Relaxed point defects in SbZn2N3 (Cmc21)

Each is one defect in a periodic cell, named by the atoms that it adds and removes. Nearby atoms may have rearranged, and its site needn't be the most stable one. Unless it was free, the lattice is the bulk crystal's, which may come from another functional.

One interstitial Zn atom (N36Sb12Zn25, charge +2), loosely relaxed in r2SCAN+rVV10:
73
Lattice="9.9376 0 0 0 0 -10.7936 4.9688 8.5764 -5.3968" pbc="T T T"
N 6.62 7.655 -14.13
N 9.921 7.662 -14.138
N 13.238 7.663 -14.119
Sb 8.275 6.633 -13.457
Sb 4.959 6.653 -13.461
Sb 11.575 6.653 -13.467
N 9.788 3.739 -11.553
N 6.733 3.744 -11.548
N 3.224 3.863 -11.468
N 8.262 6.719 -11.469
N 4.956 6.765 -11.459
N 11.577 6.75 -11.467
Zn 11.133 4.883 -10.902
Sb 3.286 2.032 -10.759
Sb 6.613 1.963 -10.759
Sb 9.907 1.957 -10.764
Zn 8.282 4.804 -10.782
Zn 5.518 4.97 -10.829
Zn 6.637 7.686 -10.81
Zn 9.904 7.66 -10.809
Zn 13.23 7.716 -10.828
Zn 3.339 5.135 -10.007
N 3.301 1.936 -8.781
N 6.603 1.933 -8.785
N 9.936 1.932 -8.789
N 8.277 4.824 -8.779
N 4.945 4.901 -8.801
N 11.63 4.889 -8.817
N 13.243 7.638 -8.75
N 6.626 7.671 -8.75
N 9.921 7.666 -8.75
Zn 1.65 1.042 -8.112
Zn 4.951 1.045 -8.108
Zn 8.271 1.069 -8.12
Zn 6.638 3.829 -8.09
Zn 9.928 3.836 -8.108
Sb 8.272 6.65 -8.054
Sb 4.987 6.723 -7.989
Sb 11.563 6.706 -8.005
Zn 3.294 3.728 -7.923
N 1.656 1.045 -6.057
N 4.938 1.035 -6.052
N 8.264 1.049 -6.073
N 6.595 3.869 -6.091
N 9.932 3.87 -6.103
N 8.262 6.735 -6.085
N 3.297 3.878 -5.996
N 4.962 6.743 -6.027
N 11.56 6.741 -6.041
Sb 6.6 2.043 -5.38
Sb 9.929 2.048 -5.384
Zn 4.971 4.824 -5.351
Zn 8.265 4.823 -5.417
Zn 11.556 4.824 -5.358
Zn 6.635 7.623 -5.388
Zn 9.892 7.627 -5.396
Zn 13.226 7.596 -5.377
Sb 3.298 2.036 -5.318
N 6.614 1.918 -3.409
N 9.926 1.916 -3.413
N 8.272 4.825 -3.407
N 3.302 1.956 -3.349
N 4.969 4.819 -3.339
N 11.572 4.821 -3.348
Zn 6.642 3.831 -2.755
Zn 9.902 3.83 -2.758
Zn 1.647 1.076 -2.719
Zn 4.956 1.071 -2.72
Zn 8.27 1.074 -2.73
Zn 3.301 3.881 -2.682
N 1.648 1.006 -0.662
N 4.933 1.019 -0.664
N 8.257 0.958 -0.668

One interstitial Sb atom (N36Sb13Zn24, charge +5), loosely relaxed in r2SCAN+rVV10:
73
Lattice="9.9376 0 0 0 0 -10.7936 4.9688 8.5764 -5.3968" pbc="T T T"
N 6.531 7.632 -14.127
N 9.895 7.625 -14.138
N 13.223 7.627 -14.093
Sb 11.554 6.648 -13.403
Sb 8.229 6.737 -13.393
Sb 4.888 6.706 -13.269
N 1.635 1.148 -11.49
N 3.32 3.897 -11.511
N 9.908 3.862 -11.497
N 8.252 6.706 -11.442
N 11.567 6.745 -11.441
N 6.62 3.791 -11.343
N 4.93 6.681 -11.317
Sb 3.328 2.07 -10.807
Zn 8.29 4.803 -10.791
Zn 11.572 4.83 -10.826
Sb 6.624 1.921 -10.728
Sb 9.891 2.055 -10.731
Zn 4.947 4.746 -10.704
Zn 6.606 7.561 -10.732
Zn 9.914 7.565 -10.75
Zn 13.203 7.591 -10.726
N 3.275 1.835 -8.84
N 9.907 1.93 -8.763
N 8.35 4.851 -8.783
N 11.484 4.884 -8.838
N 6.606 1.878 -8.748
N 9.924 7.65 -8.684
N 13.269 7.645 -8.664
N 6.643 7.652 -8.69
N 4.982 4.785 -8.643
Zn 6.826 3.795 -8.316
Zn 2.842 3.642 -8.227
Zn 1.603 1.039 -8.1
Zn 4.939 1.036 -8.105
Zn 8.269 1.03 -8.091
Zn 9.92 3.83 -8.1
Sb 4.994 6.664 -8.051
Sb 8.284 6.633 -8.018
Sb 11.588 6.642 -8.012
Zn 4.8 3.977 -6.838
N 3.106 3.624 -6.193
N 10.106 3.744 -6.123
N 6.599 3.754 -6.096
N 1.612 0.891 -6.046
N 4.958 0.974 -6.038
N 8.258 0.981 -6.033
N 8.152 6.639 -5.984
N 5.105 6.691 -5.987
N 11.587 6.713 -6.029
Sb 9.936 1.952 -5.361
Zn 11.738 4.814 -5.367
Zn 9.938 7.642 -5.376
Zn 6.68 7.951 -5.387
Sb 3.253 1.878 -5.325
Sb 6.616 1.89 -5.279
Zn 13.275 7.546 -5.336
Zn 9.032 4.959 -5.234
Sb 6.292 5.333 -4.895
N 7.919 4.992 -3.592
N 3.31 1.933 -3.361
N 9.921 1.901 -3.389
N 11.589 4.84 -3.382
N 6.627 1.906 -3.319
N 5.055 4.885 -3.336
Zn 4.947 1.028 -2.689
Zn 8.299 1.037 -2.655
Zn 1.651 1.051 -2.721
Zn 3.328 3.848 -2.747
Zn 10.2 3.684 -2.621
Zn 6.628 3.716 -2.486
N 4.946 0.979 -0.651
N 8.298 0.94 -0.614

One interstitial Sb atom (N36Sb13Zn24, charge +3), loosely relaxed in r2SCAN+rVV10:
73
Lattice="9.9376 0 0 0 0 -10.7936 4.9688 8.5764 -5.3968" pbc="T T T"
N 6.663 7.671 -14.193
N 9.875 7.706 -14.185
N 13.234 7.685 -14.199
Sb 4.981 6.65 -13.692
Sb 11.545 6.661 -13.687
Sb 8.276 6.64 -13.464
N 11.5 6.765 -11.69
N 5.043 6.851 -11.703
N 6.705 3.81 -11.549
N 9.825 3.783 -11.537
N 8.258 6.728 -11.475
N 8.231 1.055 -11.405
N 3.172 3.857 -11.43
Zn 11.308 4.855 -11.02
Sb 3.259 1.994 -10.788
Zn 8.318 4.812 -10.79
Zn 5.602 5.153 -10.831
Sb 13.227 7.491 -10.826
Zn 9.896 7.648 -10.822
Zn 6.676 7.724 -10.817
Sb 6.582 2.041 -10.734
Sb 9.901 2.003 -10.741
Zn 3.468 4.799 -9.761
N 3.271 1.919 -8.801
N 9.94 1.937 -8.764
N 6.583 1.956 -8.763
N 8.284 4.835 -8.799
N 11.626 4.889 -8.801
N 5.13 5.019 -8.843
N 6.63 7.707 -8.757
N 9.979 7.65 -8.762
N 13.244 7.752 -8.261
Zn 8.255 1.071 -8.177
Zn 1.629 0.999 -8.109
Zn 4.933 1.078 -8.101
Zn 9.878 3.846 -8.119
Zn 6.649 3.852 -8.082
Sb 8.289 6.664 -8.097
Sb 11.571 6.68 -7.903
Sb 5.019 6.756 -7.895
Zn 2.91 3.553 -7.797
N 8.259 0.96 -6.101
N 1.668 1.058 -6.051
N 6.624 3.845 -6.091
N 9.901 3.842 -6.118
N 8.268 6.728 -6.135
N 4.93 1.031 -6.043
N 3.268 3.843 -5.962
N 4.995 6.71 -5.932
N 11.519 6.697 -5.939
Zn 13.22 7.659 -5.479
Sb 6.589 2.035 -5.373
Sb 9.936 2.036 -5.381
Zn 4.971 4.768 -5.399
Zn 8.265 4.838 -5.421
Zn 6.682 7.639 -5.426
Zn 9.852 7.656 -5.428
Sb 3.306 2.012 -5.255
Zn 11.52 4.773 -5.333
N 6.616 1.934 -3.409
N 9.922 1.925 -3.419
N 4.962 4.77 -3.38
N 8.273 4.836 -3.414
N 3.321 1.942 -3.293
N 11.575 4.769 -3.339
Zn 4.989 1.047 -2.707
Zn 1.634 1.086 -2.71
Zn 8.265 1.168 -2.655
Zn 6.645 3.846 -2.75
Zn 9.881 3.831 -2.743
Zn 3.322 3.883 -2.651
N 1.607 1.009 -0.672
N 4.937 1.043 -0.662

One interstitial Sb atom (N36Sb13Zn24, charge +4, atomic moments summing to 0.7 μB), loosely relaxed in r2SCAN+rVV10:
73
Lattice="9.9376 0 0 0 0 -10.7936 4.9688 8.5764 -5.3968" pbc="T T T"
N 6.659 7.66 -14.199
N 13.246 7.699 -14.173
N 9.913 7.731 -14.148
Sb 4.983 6.649 -13.658
Sb 11.567 6.708 -13.566
Sb 8.297 6.639 -13.479
N 6.708 3.827 -11.573
N 4.991 6.8 -11.623
N 9.905 3.85 -11.491
N 8.29 6.747 -11.503
N 11.611 6.791 -11.518
N 3.345 3.891 -11.346
Zn 5.196 4.876 -10.999
Zn 11.481 4.819 -10.898
Sb 3.284 1.966 -10.836
Sb 6.613 2.046 -10.776
Sb 9.92 2.033 -10.774
Zn 8.28 4.84 -10.818
Zn 6.681 7.66 -10.826
Zn 9.896 7.667 -10.81
Sb 13.287 7.671 -10.835
Zn 3.535 4.206 -9.202
N 5.207 5.006 -8.938
N 9.953 1.939 -8.787
N 6.592 1.964 -8.8
N 3.251 2.066 -8.817
N 11.58 4.846 -8.806
N 8.253 4.881 -8.828
N 6.656 7.727 -8.778
N 9.972 7.663 -8.768
N 13.24 7.656 -8.713
Zn 8.259 1.101 -8.206
Zn 9.728 3.842 -8.155
Zn 1.642 0.965 -8.141
Zn 4.905 1.156 -8.112
Zn 6.646 3.867 -8.123
Sb 8.294 6.687 -8.089
Sb 11.545 6.648 -7.975
Sb 5.05 6.712 -8.02
Zn 2.196 3.412 -7.488
N 4.946 1.045 -6.052
N 1.676 1.054 -6.053
N 8.269 1.069 -6.116
N 6.627 3.902 -6.122
N 9.987 3.864 -6.145
N 4.952 6.738 -6.053
N 8.288 6.756 -6.118
N 11.571 6.733 -6.012
N 3.229 3.817 -5.923
Zn 4.929 4.795 -5.46
Zn 6.647 7.615 -5.454
Zn 13.234 7.667 -5.457
Sb 6.571 2.103 -5.384
Sb 9.968 2.071 -5.354
Zn 8.287 4.856 -5.441
Zn 9.902 7.651 -5.412
Sb 3.331 1.992 -5.217
Zn 11.552 4.866 -5.247
N 6.635 1.939 -3.426
N 9.938 1.957 -3.396
N 4.972 4.789 -3.41
N 8.308 4.838 -3.44
N 11.589 4.831 -3.265
N 3.339 1.95 -3.249
Zn 6.675 3.858 -2.775
Zn 5.019 1.045 -2.704
Zn 1.641 1.08 -2.712
Zn 8.279 1.149 -2.699
Zn 9.897 3.862 -2.693
Zn 3.333 3.895 -2.641
N 1.614 1.008 -0.678
N 4.968 1.02 -0.662
N 8.267 1.035 -0.673

N in place of one Zn atom (N37Sb12Zn23, charge +1), loosely relaxed in r2SCAN+rVV10:
72
Lattice="9.9376 0 0 0 0 -10.7936 4.9688 8.5764 -5.3968" pbc="T T T"
N 9.945 7.597 -14.151
N 6.67 7.685 -14.154
N 13.222 7.677 -14.152
Sb 4.976 6.532 -13.594
Sb 8.266 6.641 -13.451
Sb 11.622 6.638 -13.45
N 4.967 6.761 -11.581
N 6.586 3.85 -11.533
N 3.337 3.853 -11.54
N 8.265 6.699 -11.471
N 11.613 6.692 -11.469
N 1.672 1.037 -11.433
N 4.965 1.001 -11.419
N 8.259 1.029 -11.434
N 9.927 3.855 -11.442
Sb 9.931 2.016 -10.754
Zn 8.24 4.786 -10.776
Zn 11.613 4.78 -10.777
Zn 4.962 4.875 -10.838
Zn 9.941 7.495 -10.805
Zn 6.592 7.557 -10.837
Zn 13.286 7.558 -10.837
Sb 3.319 2.047 -10.749
Sb 6.614 2.041 -10.746
N 9.941 1.92 -8.781
N 3.337 1.957 -8.761
N 6.609 1.957 -8.757
N 4.971 4.86 -8.816
N 6.632 7.617 -8.776
N 9.945 7.583 -8.754
N 13.251 7.617 -8.777
N 11.638 4.746 -8.721
N 8.244 4.752 -8.724
Zn 1.662 1.039 -8.152
Zn 8.285 1.037 -8.151
Zn 4.972 0.994 -8.147
Zn 9.937 3.821 -8.095
Zn 3.414 3.864 -8.091
Zn 6.534 3.866 -8.101
Sb 8.27 6.605 -8.073
Sb 11.616 6.6 -8.071
Sb 4.972 6.647 -7.999
N 4.972 0.894 -6.061
N 1.639 1.048 -6.083
N 8.297 1.027 -6.08
N 9.911 3.858 -6.053
N 8.275 6.717 -6.094
N 11.595 6.713 -6.093
N 4.971 6.851 -6.067
N 3.722 3.792 -5.945
N 6.221 3.808 -5.942
Zn 8.256 4.867 -5.355
Zn 6.634 7.618 -5.407
Zn 9.937 7.602 -5.422
Zn 13.24 7.602 -5.408
Sb 3.328 1.856 -5.33
Sb 6.615 1.859 -5.331
Sb 9.932 2.03 -5.329
Zn 11.533 4.873 -5.346
N 4.974 4.011 -5.224
N 4.973 4.134 -3.962
N 3.304 1.795 -3.367
N 6.64 1.8 -3.368
N 9.942 1.92 -3.358
N 8.267 4.8 -3.374
N 11.616 4.798 -3.374
Zn 1.628 0.974 -2.681
Zn 4.973 0.961 -2.667
Zn 8.318 0.976 -2.684
Zn 3.233 3.719 -2.741
Zn 6.718 3.722 -2.731
Zn 9.939 3.846 -2.656

N in place of one Zn atom (N37Sb12Zn23, charge +3), loosely relaxed in r2SCAN+rVV10:
72
Lattice="9.9376 0 0 0 0 -10.7936 4.9688 8.5764 -5.3968" pbc="T T T"
N 6.633 7.613 -14.173
N 13.218 7.64 -14.162
N 9.914 7.609 -14.13
Sb 4.953 6.666 -13.585
Sb 8.275 6.593 -13.421
Sb 11.575 6.64 -13.409
N 4.993 6.627 -11.608
N 3.305 3.811 -11.483
N 6.653 3.769 -11.508
N 9.946 3.806 -11.474
N 8.267 6.699 -11.449
N 11.593 6.72 -11.435
Zn 5.009 4.736 -10.878
Sb 6.629 1.945 -10.759
Sb 3.3 1.968 -10.773
Zn 8.295 4.767 -10.779
Zn 11.578 4.783 -10.778
Zn 13.297 7.544 -10.816
Zn 6.611 7.579 -10.825
Zn 9.921 7.603 -10.803
Sb 9.944 1.985 -10.75
N 6.642 1.837 -8.794
N 3.32 1.907 -8.78
N 9.959 1.878 -8.776
N 5.045 4.66 -8.843
N 8.309 4.748 -8.784
N 9.919 7.606 -8.753
N 11.616 4.766 -8.748
N 6.549 7.543 -8.691
N 13.311 7.529 -8.707
Zn 3.348 3.829 -8.246
Zn 1.679 1.036 -8.101
Zn 4.973 1.02 -8.114
Zn 8.307 1.034 -8.086
Zn 6.701 3.731 -8.071
Zn 9.954 3.792 -8.092
Sb 4.952 6.419 -8.052
Sb 8.273 6.562 -8.071
Sb 11.578 6.601 -8.068
N 6.724 3.767 -6.11
N 10.005 3.818 -6.079
N 8.251 6.66 -6.096
N 11.538 6.735 -6.092
N 8.369 0.924 -6.037
N 4.982 1.032 -6.048
N 1.763 1.068 -6.041
N 3.599 4.195 -5.945
N 4.751 6.281 -5.869
Sb 6.699 1.998 -5.377
Sb 9.981 1.997 -5.356
Zn 8.27 4.75 -5.411
Zn 6.687 7.557 -5.388
Zn 9.877 7.592 -5.403
Zn 13.112 7.652 -5.388
Sb 3.407 2.058 -5.299
Zn 11.44 4.906 -5.333
N 4.387 5.069 -5.259
N 4.653 4.888 -3.971
N 6.668 1.809 -3.394
N 9.966 1.902 -3.383
N 8.291 4.789 -3.391
N 11.587 4.822 -3.366
N 3.323 1.888 -3.349
Zn 8.351 0.942 -2.739
Zn 1.642 0.966 -2.724
Zn 5 0.993 -2.701
Zn 3.155 3.748 -2.656
Zn 9.959 3.801 -2.684
Zn 6.947 3.602 -2.642
N 1.635 0.924 -0.657
N 4.951 0.97 -0.654
N 8.311 0.953 -0.676

N in place of one Zn atom (N37Sb12Zn23, charge -1), loosely relaxed in r2SCAN+rVV10:
72
Lattice="9.9376 0 0 0 0 -10.7936 4.9688 8.5764 -5.3968" pbc="T T T"
N 9.97 7.615 -14.151
N 13.268 7.625 -14.133
N 6.679 7.667 -14.121
Sb 5.018 6.453 -13.515
Sb 8.295 6.642 -13.452
Sb 11.64 6.628 -13.447
N 6.601 3.85 -11.516
N 9.941 3.795 -11.463
N 3.34 3.867 -11.472
N 8.318 6.702 -11.477
N 11.618 6.69 -11.473
N 5.012 6.758 -11.522
N 1.71 1.024 -11.394
N 4.971 1.022 -11.424
Sb 6.634 2.028 -10.757
Zn 8.29 4.789 -10.805
Zn 11.573 4.791 -10.782
Zn 4.992 4.878 -10.787
Zn 6.649 7.607 -10.841
Zn 9.971 7.578 -10.805
Zn 13.299 7.572 -10.836
Sb 3.337 2.043 -10.719
Sb 9.946 1.964 -10.743
N 6.649 1.902 -8.789
N 9.963 1.896 -8.767
N 5.013 4.799 -8.764
N 8.317 4.784 -8.798
N 11.602 4.777 -8.764
N 6.647 7.568 -8.787
N 13.261 7.58 -8.778
N 3.35 1.958 -8.736
N 9.957 7.615 -8.747
Zn 1.689 1.028 -8.08
Zn 5.001 1.028 -8.094
Zn 8.312 0.999 -8.093
Zn 6.665 3.814 -8.094
Zn 9.941 3.807 -8.086
Zn 3.359 3.891 -8.129
Sb 8.295 6.6 -8.073
Sb 11.614 6.611 -8.068
Sb 4.993 6.616 -8
N 6.785 3.764 -6.157
N 5.007 7.13 -6.155
N 9.951 3.797 -6.069
N 8.32 6.7 -6.092
N 11.583 6.742 -6.09
N 1.756 1.034 -6.02
N 5.028 0.954 -6.043
N 8.339 0.954 -6.035
N 3.228 3.949 -6.045
Sb 6.675 2.028 -5.371
Sb 9.984 1.971 -5.355
Zn 8.267 4.783 -5.403
Zn 11.427 4.876 -5.364
Zn 6.696 7.588 -5.369
Zn 9.94 7.628 -5.418
Zn 13.243 7.572 -5.379
Sb 3.439 1.991 -5.234
N 4.068 4.526 -5.135
N 4.682 3.72 -4.373
N 6.657 1.843 -3.382
N 9.944 1.888 -3.371
N 8.259 4.807 -3.378
N 11.579 4.786 -3.362
N 3.227 1.732 -3.269
Zn 1.578 0.889 -2.651
Zn 4.988 1.012 -2.69
Zn 8.306 0.954 -2.715
Zn 6.719 3.727 -2.72
Zn 9.906 3.802 -2.683
Zn 3.081 3.626 -2.619
N 8.262 1.019 -0.656

N in place of one Zn atom (N37Sb12Zn23, charge +2, atomic moments summing to 0.8 μB), loosely relaxed in r2SCAN+rVV10:
72
Lattice="9.9376 0 0 0 0 -10.7936 4.9688 8.5764 -5.3968" pbc="T T T"
N 6.658 7.624 -14.154
N 13.208 7.66 -14.154
N 9.922 7.589 -14.129
Sb 4.959 6.703 -13.564
Sb 8.282 6.579 -13.418
Sb 11.585 6.623 -13.405
N 4.968 6.604 -11.595
N 3.311 3.788 -11.527
N 6.637 3.778 -11.517
N 9.946 3.799 -11.471
N 8.262 6.667 -11.445
N 11.6 6.684 -11.432
Zn 4.981 4.728 -10.863
Sb 3.306 1.964 -10.776
Sb 6.613 1.955 -10.771
Sb 9.949 1.977 -10.755
Zn 8.291 4.753 -10.771
Zn 11.598 4.76 -10.786
Zn 6.593 7.529 -10.802
Zn 13.285 7.541 -10.807
Zn 9.922 7.558 -10.79
N 6.623 1.847 -8.807
N 3.322 1.904 -8.779
N 9.951 1.866 -8.781
N 5.035 4.689 -8.823
N 8.307 4.733 -8.772
N 11.625 4.752 -8.748
N 6.564 7.534 -8.677
N 13.302 7.534 -8.702
N 9.926 7.578 -8.746
Zn 3.359 3.826 -8.202
Zn 1.675 1.031 -8.085
Zn 4.974 0.996 -8.098
Zn 8.285 1.043 -8.082
Zn 6.682 3.732 -8.061
Zn 9.961 3.779 -8.087
Sb 8.284 6.548 -8.053
Sb 11.581 6.585 -8.054
Sb 4.956 6.453 -8.023
N 6.697 3.748 -6.103
N 10.025 3.788 -6.071
N 8.268 6.646 -6.081
N 11.552 6.738 -6.082
N 1.66 0.915 -6.036
N 5.005 0.929 -6.045
N 8.332 0.917 -6.035
N 3.594 4.517 -5.928
N 4.88 6.477 -5.862
Sb 3.355 2.026 -5.412
Sb 6.656 1.968 -5.377
Sb 9.965 1.951 -5.359
Zn 8.263 4.719 -5.416
Zn 6.685 7.545 -5.378
Zn 9.886 7.586 -5.401
Zn 13.117 7.686 -5.388
Zn 11.462 4.891 -5.323
N 4.41 5.261 -5.259
N 4.722 5.001 -3.967
N 6.651 1.813 -3.39
N 3.321 1.864 -3.426
N 9.961 1.887 -3.381
N 8.298 4.777 -3.393
N 11.597 4.807 -3.356
Zn 1.664 0.973 -2.737
Zn 4.97 0.984 -2.737
Zn 8.335 0.952 -2.742
Zn 6.918 3.617 -2.663
Zn 3.224 3.737 -2.733
Zn 9.969 3.786 -2.687
N 1.645 0.922 -0.658
N 4.949 0.96 -0.668
N 8.3 0.976 -0.682

Zn in place of one N atom (N35Sb12Zn25, charge +1), loosely relaxed in r2SCAN+rVV10:
72
Lattice="9.9376 0 0 0 0 -10.7936 4.9688 8.5764 -5.3968" pbc="T T T"
N 9.938 7.643 -14.16
N 6.653 7.673 -14.143
N 13.216 7.682 -14.15
Sb 4.96 6.565 -13.517
Sb 8.281 6.673 -13.451
Sb 11.597 6.674 -13.454
N 9.938 3.829 -11.485
N 4.968 6.717 -11.511
N 8.286 6.715 -11.474
N 11.587 6.713 -11.475
N 3.288 3.802 -11.421
N 6.654 3.804 -11.419
Zn 13.26 7.588 -10.852
Zn 4.969 4.808 -10.814
Zn 8.315 4.82 -10.757
Zn 11.563 4.818 -10.761
Zn 6.611 7.585 -10.848
Zn 9.938 7.591 -10.805
Sb 3.307 1.96 -10.722
Sb 6.634 1.963 -10.716
Sb 9.939 2.014 -10.741
N 3.319 1.894 -8.754
N 9.946 1.936 -8.768
N 4.976 4.77 -8.769
N 8.307 4.807 -8.762
N 11.581 4.807 -8.767
N 6.632 7.616 -8.777
N 9.942 7.636 -8.752
N 13.256 7.612 -8.784
N 6.63 1.904 -8.748
Zn 1.643 1.027 -8.097
Zn 4.978 1.027 -8.091
Zn 8.305 1.033 -8.097
Zn 3.276 3.818 -8.15
Zn 6.669 3.823 -8.142
Zn 9.943 3.836 -8.068
Sb 4.973 6.623 -8.118
Sb 8.288 6.628 -8.056
Sb 11.594 6.627 -8.06
N 3.24 3.8 -6.11
N 6.684 3.804 -6.101
N 9.93 3.835 -6.058
N 4.962 6.691 -6.121
N 8.27 6.73 -6.081
N 11.596 6.729 -6.086
N 1.65 0.997 -6.042
N 4.972 0.996 -6.032
N 8.296 0.998 -6.042
Zn 4.96 4.723 -5.861
Sb 3.302 1.985 -5.357
Sb 6.641 1.985 -5.355
Sb 9.94 2.012 -5.354
Zn 8.293 4.816 -5.411
Zn 11.57 4.817 -5.417
Zn 6.605 7.579 -5.397
Zn 9.935 7.59 -5.42
Zn 13.258 7.583 -5.4
Zn 4.986 3.844 -3.566
N 3.281 1.845 -3.363
N 6.678 1.841 -3.364
N 9.945 1.921 -3.372
N 8.316 4.844 -3.398
N 11.572 4.844 -3.4
Zn 8.343 0.947 -2.699
Zn 1.612 0.955 -2.7
Zn 4.98 1.002 -2.693
Zn 9.942 3.842 -2.701
Zn 2.824 3.625 -2.504
Zn 7.129 3.623 -2.498
N 1.644 0.985 -0.648
N 4.97 0.995 -0.646
N 8.295 0.987 -0.647

Zn in place of one N atom (N35Sb12Zn25, charge +3), loosely relaxed in r2SCAN+rVV10:
72
Lattice="9.9376 0 0 0 0 -10.7936 4.9688 8.5764 -5.3968" pbc="T T T"
N 6.585 7.571 -14.16
N 13.296 7.574 -14.163
N 9.942 7.655 -14.168
Sb 4.971 6.424 -13.519
Sb 8.289 6.673 -13.46
Sb 11.597 6.673 -13.459
N 9.936 3.83 -11.5
N 4.969 6.659 -11.545
N 8.283 6.71 -11.486
N 11.59 6.711 -11.485
N 3.3 3.8 -11.402
N 6.637 3.801 -11.401
Zn 6.605 7.552 -10.86
Zn 13.268 7.555 -10.861
Sb 9.938 2.011 -10.757
Zn 4.968 4.798 -10.77
Zn 9.936 7.573 -10.811
Sb 3.311 1.958 -10.693
Sb 6.627 1.961 -10.691
Zn 8.321 4.82 -10.747
Zn 11.555 4.82 -10.75
N 9.943 1.911 -8.788
N 4.972 4.814 -8.752
N 8.298 4.796 -8.76
N 11.588 4.795 -8.762
N 9.943 7.622 -8.762
N 6.652 7.668 -8.792
N 13.234 7.666 -8.796
N 3.292 1.88 -8.72
N 6.648 1.892 -8.717
Zn 1.61 0.969 -8.12
Zn 4.974 1.022 -8.1
Zn 8.334 0.973 -8.121
Zn 3.294 3.836 -8.126
Zn 6.653 3.841 -8.128
Zn 9.942 3.815 -8.092
Sb 8.282 6.617 -8.062
Sb 11.602 6.617 -8.062
Sb 4.972 6.676 -8.125
N 3.287 3.832 -6.058
N 6.641 3.838 -6.056
N 9.934 3.825 -6.083
N 4.968 6.732 -6.136
N 8.274 6.73 -6.091
N 11.599 6.729 -6.091
N 1.644 0.97 -6.042
N 4.969 0.983 -6.037
N 8.293 0.976 -6.043
Zn 4.963 4.794 -5.809
Sb 3.294 1.979 -5.422
Sb 6.643 1.983 -5.424
Sb 9.938 2.013 -5.363
Zn 8.306 4.819 -5.433
Zn 11.562 4.818 -5.432
Zn 6.618 7.594 -5.422
Zn 9.937 7.58 -5.423
Zn 13.255 7.596 -5.424
N 9.944 1.925 -3.377
N 3.431 2.055 -3.399
N 6.519 2.053 -3.4
Zn 4.981 3.57 -3.404
N 8.338 4.863 -3.431
N 11.548 4.864 -3.429
Zn 4.977 0.913 -2.653
Zn 1.654 1.011 -2.703
Zn 8.297 1.01 -2.703
Zn 9.944 3.857 -2.72
Zn 2.709 3.693 -2.427
Zn 7.25 3.688 -2.42
N 1.663 1.001 -0.663
N 8.275 1.004 -0.663
N 4.969 0.993 -0.626

Zn in place of one N atom (N35Sb12Zn25, charge -1), loosely relaxed in r2SCAN+rVV10:
72
Lattice="9.9376 0 0 0 0 -10.7936 4.9688 8.5764 -5.3968" pbc="T T T"
N 9.938 7.609 -14.19
N 13.282 7.599 -14.182
N 6.583 7.594 -14.149
Sb 11.615 6.579 -13.563
Sb 8.267 6.609 -13.514
Sb 4.959 6.568 -13.441
N 11.636 6.652 -11.583
N 3.288 3.774 -11.478
N 6.604 3.791 -11.463
N 9.919 3.814 -11.463
N 4.96 6.652 -11.468
N 8.269 6.688 -11.522
Zn 9.99 7.541 -11.106
Sb 9.93 1.987 -10.761
Zn 4.941 4.746 -10.765
Zn 8.266 4.791 -10.753
Zn 11.577 4.782 -10.764
Zn 6.612 7.528 -10.767
Zn 13.248 7.55 -10.801
Sb 3.265 1.964 -10.725
Sb 6.664 1.978 -10.712
Zn 9.522 8.429 -9.004
N 3.275 1.871 -8.755
N 6.646 1.855 -8.752
N 9.94 1.901 -8.784
N 4.915 4.695 -8.759
N 11.568 4.85 -8.759
N 13.287 7.595 -8.761
N 8.212 4.73 -8.744
N 6.47 7.528 -8.724
Zn 4.961 1.008 -8.174
Zn 1.619 0.975 -8.106
Zn 8.313 0.981 -8.106
Zn 3.226 3.824 -8.079
Zn 6.584 3.783 -8.067
Zn 9.923 3.844 -8.116
Sb 11.482 6.763 -8.141
Sb 4.883 6.523 -8.044
Sb 8.191 6.58 -8.007
N 4.987 0.991 -6.14
N 8.292 0.954 -6.05
N 3.288 3.786 -6.052
N 6.602 3.802 -6.055
N 9.916 3.788 -6.093
N 4.911 6.632 -6.064
N 11.572 6.686 -6.1
N 1.638 0.931 -6.046
N 8.184 6.636 -5.983
Zn 11.559 4.778 -5.467
Zn 9.892 7.528 -5.48
Zn 13.214 7.557 -5.452
Sb 3.307 1.94 -5.433
Sb 6.637 1.97 -5.396
Sb 9.943 1.978 -5.359
Zn 4.945 4.74 -5.364
Zn 8.269 4.736 -5.39
Zn 6.544 7.544 -5.411
N 3.375 1.732 -3.413
N 9.984 1.891 -3.382
N 6.757 1.972 -3.409
N 11.594 4.734 -3.433
N 8.342 4.774 -3.379
N 4.97 4.714 -3.335
Zn 1.631 0.904 -2.718
Zn 8.338 0.959 -2.727
Zn 3.246 3.825 -2.689
Zn 9.961 3.793 -2.68
Zn 6.736 3.902 -2.682
Zn 5.097 1.889 -2.453
N 1.629 0.952 -0.661
N 4.964 1.025 -0.651
N 8.289 0.966 -0.666
